Relaxed point defects in MgZnO2 (I41/amd)

Each is one defect in a periodic cell, named by the atoms that it adds and removes. Nearby atoms may have rearranged, and its site needn't be the most stable one. Unless it was free, the lattice is the bulk crystal's, which may come from another functional.

Mg in place of one O atom (Mg25O47Zn24, charge +3, atomic moments summing to 0.5 μB), relaxed in r2SCAN+rVV10:
96
Lattice="-6.328 -6.328 -4.2415 6.328 -6.328 -4.2415 4.2186 -4.2186 8.4831" pbc="T T T"
Mg -0.081 -10.362 -6.437
O 1.978 -10.879 -6.305
Mg 0.853 -12.558 -5.388
O 0 -10.892 -4.417
O 2.059 -8.493 -4.259
Zn 4.199 -8.441 -4.271
Mg 2.134 -14.727 -4.232
Mg 2.158 -10.57 -4.205
O -2.062 -8.451 -4.236
Zn 0.008 -8.389 -4.24
O 2.237 -12.658 -4.099
Zn -3.766 -6.391 -2.615
O 2.109 -10.545 -2.154
Mg 6.262 -8.584 -2.206
O -1.928 -6.348 -2.226
O 2.101 -6.345 -2.188
Zn 4.181 -6.329 -2.161
Mg 2.135 -12.66 -2.082
O 4.236 -12.663 -2.054
Zn 4.202 -10.579 -2.145
Mg -2.052 -8.478 -2.141
O 0.016 -8.49 -2.135
Mg 2.105 -8.449 -2.139
O 4.207 -8.417 -2.126
O -4.269 -8.254 -2.114
Zn 0.069 -6.324 -2.145
Mg -2.066 -4.225 -2.128
O 0.009 -4.196 -2.089
Mg 2.101 -4.227 -2.126
O 4.215 -4.24 -2.096
Zn 0.021 -10.528 -2.028
O 0.025 -12.637 -1.874
O 6.353 -8.057 -0.244
O -2.108 -8.455 -0.082
O 2.087 -8.455 -0.057
O -2.099 -4.208 -0.061
Zn 2.088 -2.144 -0.087
O 4.206 -14.8 0.041
O 6.3 -12.694 0.005
O 2.142 -12.644 -0.004
Mg 4.222 -12.632 -0.017
Zn 6.327 -10.584 -0.016
O -0.014 -10.543 0.037
Zn 2.114 -10.541 -0.015
O 4.29 -10.498 0.003
Mg -0.009 -8.439 -0.013
Mg 4.163 -8.429 -0.049
Zn -2.091 -6.341 0
O -0.018 -6.334 0.024
Zn 2.018 -6.343 0.007
O 4.015 -6.321 0.028
Mg -0.013 -4.236 -0.031
O 2.082 -4.194 -0.024
Mg 4.173 -4.224 -0.029
O -0.014 -2.073 0.027
Zn 5.81 -6.369 0.614
Mg 0 -10.53 2.046
O 4.26 -8.377 2.044
O 0.005 -12.655 2.086
Zn 2.092 -12.626 2.094
O 4.248 -12.62 2.088
Zn 6.32 -12.61 2.121
O 2.154 -10.526 2.095
Mg 4.255 -10.498 2.067
O 6.339 -10.503 2.117
Mg 8.417 -10.53 2.086
Zn -2.122 -8.423 2.083
O -0.024 -8.438 2.057
Zn 2.084 -8.439 2.086
O 8.404 -8.435 2.081
Mg -0.025 -6.345 2.121
O 0.001 -4.234 2.08
Zn 2.09 -4.228 2.104
O 4.199 -4.243 2.059
Zn 6.335 -8.459 2.246
O 2.032 -6.343 2.203
Mg 4.014 -6.324 2.275
O -0.007 -10.562 4.031
Mg 2.258 -10.535 4.097
O 4.272 -10.517 4.137
O 8.431 -10.558 4.189
Mg 6.332 -10.543 4.226
Zn -0.023 -8.433 4.167
Zn 8.428 -8.431 4.227
O 2.036 -4.167 4.227
Zn 4.198 -4.206 4.242
O 2.084 -8.467 4.279
Zn 4.218 -8.427 4.261
O 6.328 -8.435 4.308
Mg 2.045 -6.35 4.271
O 4.153 -6.32 4.258
Mg 6.317 -6.324 4.322
O 2.035 -6.351 6.321
O 4.176 -4.218 6.339
Zn 4.192 -6.328 6.352
Mg 4.19 -4.216 8.343

Zn in place of one O atom (Mg24O47Zn25, charge +2), loosely relaxed in r2SCAN+rVV10:
96
Lattice="-6.328 -6.328 -4.2415 6.328 -6.328 -4.2415 4.2186 -4.2186 8.4831" pbc="T T T"
Mg 0.002 -10.266 -6.414
O -2.09 -10.557 -6.34
O 2.092 -10.565 -6.348
O 0.002 -10.607 -4.352
Mg -2.095 -10.56 -4.262
Mg 2.096 -10.562 -4.268
Zn 4.21 -8.453 -4.267
O 2.062 -12.659 -4.215
O -2.089 -8.444 -4.222
Zn 0 -8.4 -4.224
O 2.09 -8.448 -4.221
Zn -0.001 -12.651 -3.803
O -2.088 -10.566 -2.171
O 2.09 -10.561 -2.175
Mg 6.326 -8.73 -2.19
Zn -4.012 -6.329 -2.207
O -2.065 -6.335 -2.184
O 2.069 -6.338 -2.174
Zn 4.021 -6.33 -2.202
Mg 2.143 -12.661 -2.067
O 4.208 -12.669 -2.089
Zn 4.185 -10.576 -2.145
Mg -2.092 -8.463 -2.137
Mg 2.093 -8.462 -2.134
O 0 -8.449 -2.098
O 4.229 -8.435 -2.123
Zn 0.002 -6.328 -2.13
Mg -2.093 -4.202 -2.135
O 0 -4.214 -2.084
Mg 2.094 -4.206 -2.118
Zn 0.003 -10.502 -2.042
O 0.004 -12.655 -1.929
Zn 6.335 -6.346 -1.761
O -2.126 -8.427 -0.064
O 2.124 -8.427 -0.057
O 6.329 -8.364 -0.139
O -2.121 -4.244 -0.052
Zn 2.116 -14.753 -0.005
O 4.217 -14.77 0.047
O 2.131 -12.641 -0.007
Mg 4.232 -12.61 -0.025
Zn 6.325 -10.565 0.008
Zn 2.119 -10.529 0.005
O 4.242 -10.515 0.002
Mg 0 -8.431 -0.002
Mg 4.233 -8.422 -0.028
O -0.002 -6.351 0.02
Zn -2.098 -6.34 0.012
Zn 2.097 -6.344 0.019
O 4.267 -6.329 0.03
Mg -0.002 -4.275 -0.038
O 2.119 -4.245 -0.044
O -0.006 -2.112 0.037
Zn 2.112 -2.123 -0.021
Mg 0 -12.647 0.06
O 0.003 -10.532 0.053
O 0.001 -12.645 2.101
Zn 2.097 -12.611 2.123
O 4.23 -12.561 2.068
Zn 6.354 -12.632 2.114
Mg 0.008 -10.522 2.107
O 2.113 -10.517 2.144
Mg 4.221 -10.513 2.103
O 6.335 -10.53 2.141
Mg 8.427 -10.534 2.091
Zn -2.118 -8.43 2.087
O -0.011 -8.433 2.076
Zn 2.115 -8.434 2.114
O 4.253 -8.423 2.065
O 8.413 -8.424 2.067
Mg 0.001 -6.356 2.115
O -0.003 -4.319 2.052
Zn 2.139 -4.26 2.106
O 2.097 -2.111 2.117
Zn 6.329 -8.478 2.202
O 2.116 -6.347 2.156
Mg 4.182 -6.342 2.176
Mg 6.3 -10.551 4.217
O -0.004 -10.547 4.193
Mg 2.143 -10.536 4.203
O 4.224 -10.526 4.19
O 8.437 -10.548 4.19
Zn 0.004 -8.429 4.217
Zn 4.216 -8.432 4.249
O -0.005 -6.333 4.205
Mg 2.097 -6.332 4.241
O 4.203 -6.324 4.228
O 2.081 -4.208 4.249
Zn 4.21 -4.214 4.237
Mg 2.095 -2.099 4.211
O 2.11 -8.436 4.276
O 6.337 -8.44 4.307
O 2.1 -6.322 6.322
Zn 4.209 -6.338 6.347
O 4.206 -4.209 6.354
Mg 4.214 -4.218 8.335

Zn in place of one O atom (Mg24O47Zn25, charge +4), loosely relaxed in r2SCAN+rVV10:
96
Lattice="-6.328 -6.328 -4.2415 6.328 -6.328 -4.2415 4.2186 -4.2186 8.4831" pbc="T T T"
Mg -0.075 -10.322 -6.413
O 1.937 -10.924 -6.297
Zn 0.891 -12.5 -5.302
O -0.007 -10.845 -4.415
O -2.059 -8.458 -4.251
O 2.06 -8.484 -4.26
Zn 4.207 -8.433 -4.268
Mg 2.178 -10.544 -4.182
Zn 0.007 -8.366 -4.237
O 2.286 -12.651 -4.064
Zn -3.805 -6.46 -2.581
Mg 6.291 -8.63 -2.21
O -1.959 -6.348 -2.232
O 2.051 -6.345 -2.194
Zn 4.052 -6.329 -2.151
Mg 2.148 -12.661 -2.058
Zn 4.208 -10.588 -2.139
O 2.121 -10.536 -2.144
Mg -2.045 -8.495 -2.148
O 0.01 -8.495 -2.141
Mg 2.09 -8.446 -2.136
O 4.23 -8.368 -2.132
O -4.235 -8.335 -2.143
Zn 0.038 -6.322 -2.146
O 4.241 -4.295 -2.096
Mg -2.064 -4.231 -2.128
O -0.001 -4.185 -2.079
Mg 2.085 -4.225 -2.129
O 4.242 -12.678 -2.037
Zn 0.024 -10.525 -2.005
O 0.042 -12.64 -1.889
O 6.382 -7.95 -0.352
O -2.108 -8.463 -0.091
O 2.084 -8.45 -0.06
Mg 4.151 -8.418 -0.061
O -2.095 -4.195 -0.056
Zn 2.099 -2.158 -0.104
Zn 2.108 -14.76 -0.009
O 2.153 -12.651 0.012
O 6.3 -12.712 0.018
Mg 4.228 -12.635 -0.01
O -0.008 -10.552 0.042
Zn 6.33 -10.624 -0.012
Zn 2.118 -10.536 -0.009
O 4.308 -10.481 -0.004
Mg -4.184 -8.4 -0.002
Mg -0.01 -8.448 -0.014
Zn -2.064 -6.343 0.001
O -0.024 -6.34 0.025
Zn 2.007 -6.346 0.019
O 4.015 -6.316 -0.007
Mg -0.013 -4.244 -0.029
O 2.076 -4.204 -0.034
Mg 4.156 -4.219 -0.033
O 4.212 -14.843 0.086
O 0 -2.028 0.057
Zn 5.79 -6.338 0.613
O 4.284 -8.365 2.021
O 4.212 -4.263 2.049
O 0.012 -12.662 2.085
Zn 2.095 -12.612 2.098
O 4.249 -12.599 2.085
Zn 6.317 -12.583 2.126
Mg 0.005 -10.532 2.051
O 2.15 -10.516 2.096
Mg 4.251 -10.48 2.069
O 6.341 -10.491 2.123
Mg 8.41 -10.524 2.079
Zn -2.123 -8.418 2.06
O -0.031 -8.446 2.057
Zn 2.082 -8.443 2.085
O 8.4 -8.438 2.077
Mg -0.024 -6.361 2.126
O -0.007 -4.259 2.08
Zn 2.098 -4.249 2.098
O 2.037 -6.354 2.204
Zn 6.341 -8.45 2.277
Mg 4.018 -6.334 2.283
O -0.02 -10.564 4.058
Mg 2.241 -10.53 4.104
O 4.261 -10.503 4.139
O 8.459 -10.553 4.223
Mg 6.32 -10.537 4.224
Zn -0.02 -8.446 4.155
O 2.023 -4.167 4.223
Zn 4.201 -4.211 4.229
O 2.08 -8.465 4.285
Zn 4.214 -8.43 4.268
O 6.334 -8.434 4.316
Mg 2.045 -6.36 4.277
O 4.154 -6.327 4.257
Mg 6.32 -6.326 4.319
O 2.026 -6.351 6.331
Zn 4.189 -6.329 6.344
O 4.168 -4.221 6.302
Mg 4.197 -4.211 8.254

Zn in place of one O atom (Mg24O47Zn25, charge -2), loosely relaxed in r2SCAN+rVV10:
96
Lattice="-6.328 -6.328 -4.2415 6.328 -6.328 -4.2415 4.2186 -4.2186 8.4831" pbc="T T T"
Mg -0.022 -10.28 -6.423
O 2.157 -10.356 -6.331
O -2.184 -10.336 -6.338
Zn -0.001 -12.618 -6.143
Mg 2.097 -14.736 -4.262
Mg 2.084 -10.595 -4.273
O -0.011 -10.402 -4.341
Zn -4.227 -8.395 -4.198
O -2.127 -8.404 -4.182
Zn -0.009 -8.397 -4.237
O 2.112 -8.419 -4.166
Zn 4.228 -8.399 -4.196
O 2.325 -12.655 -4.043
O -2.051 -10.567 -2.167
O 2.043 -10.559 -2.172
Zn -0.006 -10.537 -2.16
Zn -4.135 -6.334 -2.159
O -2.121 -6.32 -2.194
O 2.111 -6.321 -2.189
Zn 4.133 -6.302 -2.165
Mg 2.141 -12.672 -2.079
Zn 4.188 -10.599 -2.149
Mg 6.341 -8.684 -2.067
O 4.186 -8.603 -2.078
Mg -2.113 -8.467 -2.129
Mg 2.108 -8.465 -2.125
O -0.006 -8.406 -2.075
Zn -0.008 -6.327 -2.142
Mg -2.11 -4.184 -2.115
O -0.004 -4.237 -2.086
Mg 2.096 -4.175 -2.119
O 4.259 -12.642 -2.032
O -2.085 -8.458 -0.054
O 2.078 -8.461 -0.055
O -2.087 -4.19 -0.068
O 2.083 -4.194 -0.069
O 4.216 -14.671 -0.024
O 2.093 -12.646 -0.049
Mg 4.21 -12.608 -0.007
Zn 6.321 -10.662 0.012
O 4.168 -10.555 0.035
O -0.007 -10.548 0.02
Zn 2.107 -10.544 -0.026
O 6.329 -8.726 0.027
Mg -0.004 -8.448 -0.018
Mg 4.226 -8.411 -0.021
Zn -2.069 -6.323 0.006
O 0 -6.341 0.017
Zn 2.063 -6.329 0.003
Mg 4.227 -4.268 -0.036
Mg 0 -4.223 -0.02
O 0.004 -2.11 0.07
O 3.991 -6.336 0.212
Zn 6.315 -6.473 0.299
O 0.001 -8.424 2.047
O 0.002 -4.326 2.028
Zn 2.062 -12.574 2.135
O 4.205 -12.543 2.05
O -2.106 -10.511 2.128
Mg -0.006 -10.522 2.06
O 2.117 -10.524 2.133
Mg 4.208 -10.518 2.095
Mg 8.439 -10.535 2.07
O 4.209 -8.453 2.102
Zn 6.337 -8.506 2.14
Zn -2.12 -8.407 2.091
Zn 2.099 -8.431 2.104
O 8.431 -8.441 2.082
Mg 0 -6.36 2.137
Zn 2.138 -4.294 2.106
Zn 6.362 -12.6 2.176
O 6.297 -10.58 2.184
O 6.317 -6.36 2.245
O 2.067 -6.347 2.238
Mg 4.173 -6.346 2.17
O 2.155 -2.3 2.169
O 0.07 -10.53 4.027
O 8.364 -10.544 4.042
Mg -2.105 -10.498 4.156
Mg 2.102 -10.531 4.213
O 4.207 -10.539 4.2
Mg 6.322 -10.55 4.231
Zn 4.211 -8.436 4.246
O 0.002 -6.335 4.211
O 4.216 -6.345 4.207
Zn 4.214 -4.22 4.225
Zn -0.015 -8.473 4.288
Zn 8.44 -8.472 4.282
O 2.114 -8.437 4.288
O 6.307 -8.444 4.284
Mg 2.105 -6.344 4.269
Mg 6.325 -6.334 4.258
O 2.154 -4.261 4.289
O 2.169 -6.313 6.316
O 6.26 -6.297 6.299
Zn 4.214 -6.301 6.372

Zn in place of one O atom (Mg24O47Zn25, charge +3, atomic moments summing to 0.7 μB), loosely relaxed in r2SCAN+rVV10:
96
Lattice="-6.328 -6.328 -4.2415 6.328 -6.328 -4.2415 4.2186 -4.2186 8.4831" pbc="T T T"
Mg -0.149 -10.184 -6.503
O 1.998 -10.712 -6.333
Zn 0.685 -12.126 -5.542
O -0.005 -10.612 -4.412
Zn 4.227 -8.433 -4.256
O 2.018 -12.663 -4.19
Mg 2.151 -10.501 -4.198
O 2.095 -8.452 -4.232
O -2.09 -8.437 -4.237
Zn 0.004 -8.39 -4.238
Mg 2.111 -6.342 -4.232
Zn -3.865 -6.515 -2.473
O 2.108 -10.542 -2.166
O -2.007 -6.34 -2.198
O 2.104 -6.341 -2.164
Mg 2.107 -12.652 -2.091
O 4.193 -12.666 -2.113
Zn 4.214 -10.565 -2.14
Zn 0.009 -10.538 -2.07
Mg 6.323 -8.605 -2.149
Mg -2.049 -8.5 -2.141
O 0.013 -8.473 -2.123
O -4.229 -8.426 -2.119
Mg 2.103 -8.436 -2.126
O 4.25 -8.389 -2.11
Zn 0.04 -6.328 -2.128
Zn 4.148 -6.324 -2.129
Mg -2.079 -4.225 -2.129
O 0.005 -4.202 -2.073
Mg 2.102 -4.232 -2.124
O 4.223 -4.246 -2.101
O -0.007 -12.624 -1.939
Mg 4.215 -12.587 -0.061
O 6.321 -8.472 -0.117
O -2.132 -8.422 -0.077
O 2.099 -8.438 -0.055
O -2.125 -4.239 -0.056
Zn 2.102 -2.176 -0.083
O 4.204 -14.779 0.036
O 2.121 -12.654 -0.014
Zn 6.325 -10.569 -0.003
O -0.017 -10.538 0.04
Zn 2.092 -10.539 -0.011
O 4.222 -10.527 -0.007
Mg 4.158 -8.483 -0.032
Mg -0.007 -8.435 -0.012
Zn -2.103 -6.342 -0.005
O -0.006 -6.342 0.014
Zn 2.076 -6.343 0.009
O 4.196 -6.345 0.034
Mg -0.007 -4.25 -0.02
O 2.111 -4.238 -0.042
Mg 4.219 -4.239 -0.019
O 0.005 -2.062 0.069
Zn 6.066 -6.662 0.499
Zn 2.061 -12.58 2.103
Zn 6.329 -12.609 2.116
O 4.227 -12.525 2.053
Mg -0.01 -10.523 2.078
O 2.116 -10.509 2.126
Mg 4.233 -10.496 2.09
Mg 8.43 -10.546 2.092
Zn -2.126 -8.428 2.077
O -0.028 -8.435 2.066
Zn 2.093 -8.434 2.104
O 4.261 -8.405 2.058
O 8.4 -8.429 2.068
Mg -0.012 -6.35 2.105
O -0.008 -4.271 2.055
Zn 2.107 -4.255 2.104
O 4.227 -4.24 2.057
O 6.347 -10.539 2.161
O 2.086 -6.35 2.167
Mg 4.122 -6.321 2.215
Zn 6.332 -8.527 2.271
O -0.014 -10.551 4.121
Mg -2.115 -10.536 4.086
Mg 2.204 -10.527 4.149
O 4.247 -10.517 4.183
O 8.473 -10.544 4.232
Zn -0.009 -8.423 4.187
Zn 8.418 -8.433 4.211
O -0.025 -6.343 4.219
O 4.183 -6.337 4.239
O 2.09 -4.222 4.247
Zn 4.203 -4.218 4.231
Mg 2.104 -2.12 4.223
O 2.086 -8.449 4.286
Zn 4.206 -8.429 4.264
O 6.33 -8.444 4.311
Mg 2.077 -6.34 4.252
Mg 6.309 -6.324 4.295
O 2.06 -6.352 6.335
Zn 4.197 -6.332 6.346
O 6.324 -6.328 6.327
O 4.19 -4.219 6.341

Zn in place of one O atom (Mg24O47Zn25, charge -1, atomic moments summing to 0.7 μB), loosely relaxed in r2SCAN+rVV10:
96
Lattice="-6.328 -6.328 -4.2415 6.328 -6.328 -4.2415 4.2186 -4.2186 8.4831" pbc="T T T"
Mg -0.022 -10.266 -6.391
O -2.164 -10.352 -6.333
O 2.134 -10.376 -6.331
Zn 0.008 -12.639 -6.204
Mg 2.098 -14.744 -4.259
Mg 2.091 -10.581 -4.265
O -0.009 -10.47 -4.317
Zn -4.222 -8.407 -4.211
O -2.114 -8.413 -4.183
Zn -0.007 -8.403 -4.224
O 2.101 -8.423 -4.176
Zn 4.221 -8.408 -4.206
O 2.219 -12.66 -4.041
O -2.053 -10.566 -2.153
O 2.051 -10.556 -2.159
Zn -4.126 -6.35 -2.177
O -2.133 -6.325 -2.184
O 2.119 -6.325 -2.18
Zn 4.115 -6.311 -2.161
Mg 2.132 -12.674 -2.064
Zn 4.182 -10.603 -2.143
Zn -0.002 -10.525 -2.115
Mg 6.341 -8.708 -2.108
O 4.192 -8.6 -2.085
Mg -2.112 -8.468 -2.126
Mg 2.111 -8.463 -2.124
O -0.004 -8.409 -2.077
Zn -0.008 -6.327 -2.128
Mg -2.117 -4.189 -2.117
O -0.005 -4.24 -2.085
Mg 2.101 -4.181 -2.118
O 4.24 -12.656 -2.043
O -2.101 -8.44 -0.053
O -2.103 -4.217 -0.064
O 2.094 -4.22 -0.064
O 4.214 -14.711 0.019
O 2.102 -12.642 -0.038
Mg 4.22 -12.613 -0.002
Zn 6.323 -10.605 0.008
O -0.001 -10.542 0.022
Zn 2.12 -10.538 -0.018
O 4.201 -10.546 0.038
O 6.328 -8.58 -0.016
Mg -0.004 -8.434 -0.011
O 2.093 -8.443 -0.049
Mg 4.224 -8.418 -0.015
Zn -2.114 -6.327 0.011
O -0.004 -6.343 0.019
Zn 2.098 -6.333 0.013
Mg 4.222 -4.252 -0.023
Mg -0.003 -4.249 -0.023
O 0.001 -2.118 0.057
O 4.092 -6.339 0.208
Zn 6.318 -6.378 0.28
O -0.003 -4.332 2.043
Zn 2.064 -12.578 2.132
O 4.211 -12.541 2.069
O -2.111 -10.517 2.098
Mg 0 -10.524 2.06
O 2.119 -10.523 2.132
Mg 4.212 -10.516 2.105
Mg 8.431 -10.536 2.07
O 4.218 -8.451 2.104
Zn -2.121 -8.413 2.094
O -0.006 -8.427 2.055
Zn 2.1 -8.434 2.115
O 8.429 -8.443 2.087
Mg -0.003 -6.363 2.132
Zn 2.14 -4.295 2.108
Zn 6.361 -12.602 2.152
O 6.305 -10.558 2.16
Zn 6.334 -8.486 2.154
O 6.321 -6.358 2.232
O 2.081 -6.348 2.214
Mg 4.185 -6.348 2.179
O 2.149 -2.3 2.159
O 0.056 -10.534 4.038
Mg -2.107 -10.525 4.092
O 8.379 -10.548 4.054
Mg 2.107 -10.534 4.213
O 4.212 -10.537 4.208
Mg 6.321 -10.549 4.227
O -0.002 -6.33 4.207
O 4.212 -6.339 4.211
Zn 4.206 -4.215 4.224
Zn -0.012 -8.465 4.279
Zn 8.439 -8.469 4.281
O 2.11 -8.438 4.286
Zn 4.209 -8.44 4.25
O 6.314 -8.441 4.288
Mg 2.095 -6.341 4.261
Mg 6.327 -6.331 4.261
O 2.118 -4.247 4.285
O 2.156 -6.317 6.318
O 6.267 -6.302 6.308
Zn 4.211 -6.324 6.354

Zn in place of one O atom (Mg24O47Zn25, charge -3, atomic moments summing to 0.6 μB), loosely relaxed in r2SCAN+rVV10:
96
Lattice="-6.328 -6.328 -4.2415 6.328 -6.328 -4.2415 4.2186 -4.2186 8.4831" pbc="T T T"
O -2.18 -10.336 -6.324
Mg -0.007 -10.301 -6.347
O 2.176 -10.341 -6.316
Zn 0.013 -12.658 -6.169
Mg 2.088 -14.733 -4.274
Mg 2.091 -10.584 -4.269
O -0.007 -10.287 -4.247
Zn -4.235 -8.377 -4.174
O -2.15 -8.387 -4.18
O 2.145 -8.401 -4.166
Zn 4.244 -8.388 -4.18
Zn -0.003 -8.336 -4.231
O 2.341 -12.661 -4.05
O -2.05 -10.575 -2.168
O 2.046 -10.573 -2.173
Zn 4.188 -10.623 -2.157
Zn 0 -10.524 -2.16
O -2.121 -6.317 -2.199
O 2.118 -6.319 -2.198
Mg 2.14 -12.685 -2.085
Mg 6.334 -8.688 -2.113
O 4.157 -8.645 -2.073
Mg -2.106 -8.464 -2.13
Mg 2.108 -8.467 -2.127
Zn -4.137 -6.331 -2.116
Zn -0.001 -6.321 -2.146
Zn 4.137 -6.323 -2.138
O 0.004 -4.261 -2.109
Mg -2.103 -4.179 -2.119
Mg 2.107 -4.173 -2.122
O 4.264 -12.652 -2.023
O -0.001 -8.376 -2.048
O 2.099 -12.655 -0.057
O -2.078 -8.462 -0.056
O 2.079 -8.467 -0.055
O -2.08 -4.196 -0.078
O 2.088 -4.199 -0.077
O 4.22 -14.686 -0.013
Mg 4.214 -12.627 0.004
Zn 6.319 -10.653 -0.009
O 0 -10.55 0.008
Zn 2.12 -10.551 -0.037
O 4.177 -10.562 0.039
O 6.329 -8.697 0.004
Mg 0 -8.448 -0.013
Mg 4.241 -8.407 -0.033
Zn -2.054 -6.323 0.003
O 0.003 -6.34 0.029
Zn 2.057 -6.327 -0.003
Mg 4.231 -4.255 -0.032
Mg 0.005 -4.236 -0.038
O 0.01 -2.174 -0.024
O 3.986 -6.341 0.198
Zn 6.322 -6.344 0.263
O 4.209 -12.547 2.048
Mg -0.004 -10.527 2.046
O 0.005 -8.427 2.037
O 0.007 -4.334 2.015
Zn 2.065 -12.575 2.139
O -2.1 -10.512 2.109
O 2.124 -10.524 2.126
Mg 4.213 -10.517 2.085
Mg 8.445 -10.535 2.051
O 4.21 -8.451 2.087
Zn 6.345 -8.486 2.107
Zn -2.115 -8.416 2.096
Zn 2.098 -8.433 2.099
O 8.439 -8.442 2.061
Mg 0.003 -6.367 2.141
Zn 2.138 -4.305 2.098
Zn 6.372 -12.588 2.174
O 6.298 -10.569 2.171
O 2.072 -6.354 2.235
O 6.32 -6.372 2.238
Mg 4.185 -6.349 2.156
O 2.179 -2.324 2.175
O 0.067 -10.52 4.001
O 8.376 -10.533 4.009
Mg -2.105 -10.534 4.142
Mg 2.089 -10.526 4.21
O 4.211 -10.53 4.182
Mg 6.345 -10.538 4.222
Zn 4.221 -8.431 4.23
O 0.006 -6.338 4.202
O 4.223 -6.347 4.192
Mg 6.337 -6.339 4.247
Zn 4.213 -4.221 4.214
Zn -0.027 -8.486 4.312
Zn 8.463 -8.487 4.301
O 2.115 -8.438 4.281
O 6.319 -8.444 4.279
Mg 2.105 -6.347 4.261
O 2.151 -4.265 4.28
O 2.178 -6.312 6.295
O 6.27 -6.296 6.277
Zn 4.224 -6.315 6.354
